Relaxed structures: I4/mmm In(110) on P4/mmm FePd(001)

5 cells of In(110) on 8 of FePd(001), with [1-13] along [110]; the film is strained by +3.3% and +2.3% in the plane and −4.4% along its normal. The learned potential PET-MAD placed the film on the substrate, for up to three pairs of terminations. DFT then relaxed up to 6 Å on each side of the interface, with the rest of the substrate held and the rest of the film rigid, and the same atoms of each slab alone.

The interface (Fe32In25Pd32), relaxed in r2SCAN+rVV10:
89
Lattice="5.3998 5.3998 0 -5.3998 5.3998 0 0 0 38.4" pbc="T T F"
Pd -1.35 1.35 7.089
Pd 1.35 1.35 7.089
Pd -4.05 4.05 7.089
Pd -1.35 4.05 7.089
Pd 1.35 4.05 7.089
Pd 4.05 4.05 7.089
Pd -1.35 6.75 7.089
Pd 1.35 6.75 7.089
Fe 0 0 8.949
Fe -2.7 2.7 8.949
Fe 0 2.7 8.949
Fe 2.7 2.7 8.949
Fe -2.7 5.4 8.949
Fe 0 5.4 8.949
Fe 2.7 5.4 8.949
Fe 0 8.1 8.949
Pd -1.35 1.35 10.81
Pd 1.35 1.35 10.81
Pd -4.05 4.05 10.81
Pd -1.35 4.05 10.81
Pd 1.35 4.05 10.81
Pd 4.05 4.05 10.81
Pd -1.35 6.75 10.81
Pd 1.35 6.75 10.81
Fe 0 0 12.671
Fe -2.7 2.7 12.671
Fe 0 2.7 12.671
Fe 2.7 2.7 12.671
Fe -2.7 5.4 12.671
Fe 0 5.4 12.671
Fe 2.7 5.4 12.671
Fe 0 8.1 12.671
Pd -1.35 1.35 14.532
Pd 1.35 1.35 14.532
Pd -4.05 4.05 14.532
Pd -1.35 4.05 14.532
Pd 1.35 4.05 14.532
Pd 4.05 4.05 14.532
Pd -1.35 6.75 14.532
Pd 1.35 6.75 14.532
Fe -0.003 2.703 16.397
Fe 2.703 2.703 16.397
Fe -2.697 5.396 16.397
Fe 0.016 5.416 16.408
Fe 2.684 5.415 16.409
Fe 5.396 5.397 16.397
Fe 0.016 8.084 16.409
Fe 2.685 8.083 16.409
Pd 1.349 1.349 18.235
Pd -1.35 4.049 18.238
Pd 4.051 4.05 18.239
Pd 1.349 4.065 18.267
Pd 4.035 6.748 18.269
Pd -1.335 6.75 18.266
Pd 1.351 9.434 18.268
Pd 1.35 6.75 18.367
Fe 2.701 2.718 20.049
Fe -0.018 2.699 20.055
Fe -2.683 5.397 20.054
Fe 0 10.783 20.06
Fe -2.629 2.772 20.194
Fe -0.07 5.325 20.19
Fe 2.774 5.331 20.191
Fe -0.073 8.172 20.193
In -0.965 1.27 22.19
In 1.284 3.664 22.176
In -3.958 4.443 22.189
In -1.746 6.83 22.177
In 1.337 6.754 22.207
In 1.31 1.455 24.562
In -2.09 2.698 24.602
In 2.551 4.848 24.633
In -0.718 5.603 24.687
In 0.054 8.884 24.66
In 0.223 3.606 27.044
In -3.017 4.686 27.044
In 4.542 5.766 27.044
In 1.303 6.846 27.044
In -1.937 7.926 27.044
In 1.304 1.441 29.277
In -1.936 2.521 29.277
In 2.384 4.68 29.277
In -0.856 5.76 29.277
In 0.224 9 29.277
In 0.224 3.605 31.51
In -3.016 4.684 31.51
In 4.544 5.764 31.51
In 1.304 6.844 31.51
In -1.936 7.924 31.51

The strained slab of I4/mmm In(110) alone (In25), relaxed in r2SCAN+rVV10:
25
Lattice="5.3998 5.3998 0 -5.3998 5.3998 0 0 0 22.4" pbc="T T F"
In 0.208 3.571 6.516
In -3.048 4.671 6.515
In 4.519 5.751 6.512
In 1.279 6.823 6.502
In -1.962 7.89 6.509
In 1.285 1.423 8.909
In -1.964 2.509 8.889
In 2.369 4.666 8.884
In -0.867 5.741 8.888
In 0.199 8.982 8.884
In 0.219 3.6 11.214
In -3.021 4.68 11.214
In 4.538 5.76 11.214
In 1.299 6.84 11.214
In -1.941 7.92 11.214
In 1.3 1.435 13.446
In -1.94 2.515 13.446
In 2.38 4.675 13.446
In -0.86 5.755 13.446
In 0.22 8.995 13.446
In 0.22 3.599 15.679
In -3.02 4.679 15.679
In 4.54 5.759 15.679
In 1.3 6.839 15.679
In -1.94 7.919 15.679

The interface (Fe32In25Pd32), relaxed in r2SCAN+rVV10:
89
Lattice="5.3998 5.3998 0 -5.3998 5.3998 0 0 0 38.4" pbc="T T F"
Fe 0 0 7.108
Fe -2.7 2.7 7.108
Fe 0 2.7 7.108
Fe 2.7 2.7 7.108
Fe -2.7 5.4 7.108
Fe 0 5.4 7.108
Fe 2.7 5.4 7.108
Fe 0 8.1 7.108
Pd -1.35 1.35 8.969
Pd 1.35 1.35 8.969
Pd -4.05 4.05 8.969
Pd -1.35 4.05 8.969
Pd 1.35 4.05 8.969
Pd 4.05 4.05 8.969
Pd -1.35 6.75 8.969
Pd 1.35 6.75 8.969
Fe 0 0 10.83
Fe -2.7 2.7 10.83
Fe 0 2.7 10.83
Fe 2.7 2.7 10.83
Fe -2.7 5.4 10.83
Fe 0 5.4 10.83
Fe 2.7 5.4 10.83
Fe 0 8.1 10.83
Pd -1.35 1.35 12.691
Pd 1.35 1.35 12.691
Pd -4.05 4.05 12.691
Pd -1.35 4.05 12.691
Pd 1.35 4.05 12.691
Pd 4.05 4.05 12.691
Pd -1.35 6.75 12.691
Pd 1.35 6.75 12.691
Fe 0 0 14.551
Fe -2.7 2.7 14.551
Fe 0 2.7 14.551
Fe 2.7 2.7 14.551
Fe -2.7 5.4 14.551
Fe 0 5.4 14.551
Fe 2.7 5.4 14.551
Fe 0 8.1 14.551
Pd -1.353 4.051 16.422
Pd 1.351 4.053 16.42
Pd -4.047 6.749 16.417
Pd 4.05 6.747 16.419
Pd -1.347 6.754 16.417
Pd 1.346 6.753 16.417
Pd -1.346 9.447 16.416
Pd 1.347 9.446 16.417
Fe 0.005 2.696 18.235
Fe -2.704 5.404 18.275
Fe 2.705 5.396 18.275
Fe -0.011 5.457 18.266
Fe -2.643 8.112 18.271
Fe -0.004 8.104 18.334
Fe 2.644 8.089 18.267
Fe 0.01 10.744 18.271
Pd -1.337 1.338 20.014
Pd 1.363 1.364 20.03
Pd -1.363 4.038 19.999
Pd 1.336 4.063 20.014
Pd -4.04 4.073 20.202
Pd 4.03 4.061 20.205
Pd -1.361 6.731 20.203
Pd 1.373 6.74 20.199
In 0.061 0.364 22.147
In -2.327 2.644 22.13
In 2.331 2.8 22.149
In -0.094 5.028 22.131
In 0.01 8.084 22.221
In -0.084 2.587 24.566
In 4.04 4.572 24.581
In -2.12 6.676 24.595
In -3.482 3.812 24.664
In 1.167 5.927 24.699
In 2.083 3.678 27.061
In -1.157 4.758 27.061
In -4.397 5.838 27.061
In 3.163 6.918 27.061
In -0.077 7.998 27.061
In -0.076 2.593 29.293
In -3.316 3.673 29.293
In 4.244 4.753 29.293
In 1.004 5.833 29.293
In -2.236 6.913 29.293
In 2.084 3.677 31.526
In -1.155 4.757 31.526
In -4.395 5.837 31.526
In 3.164 6.917 31.526
In -0.076 7.997 31.526
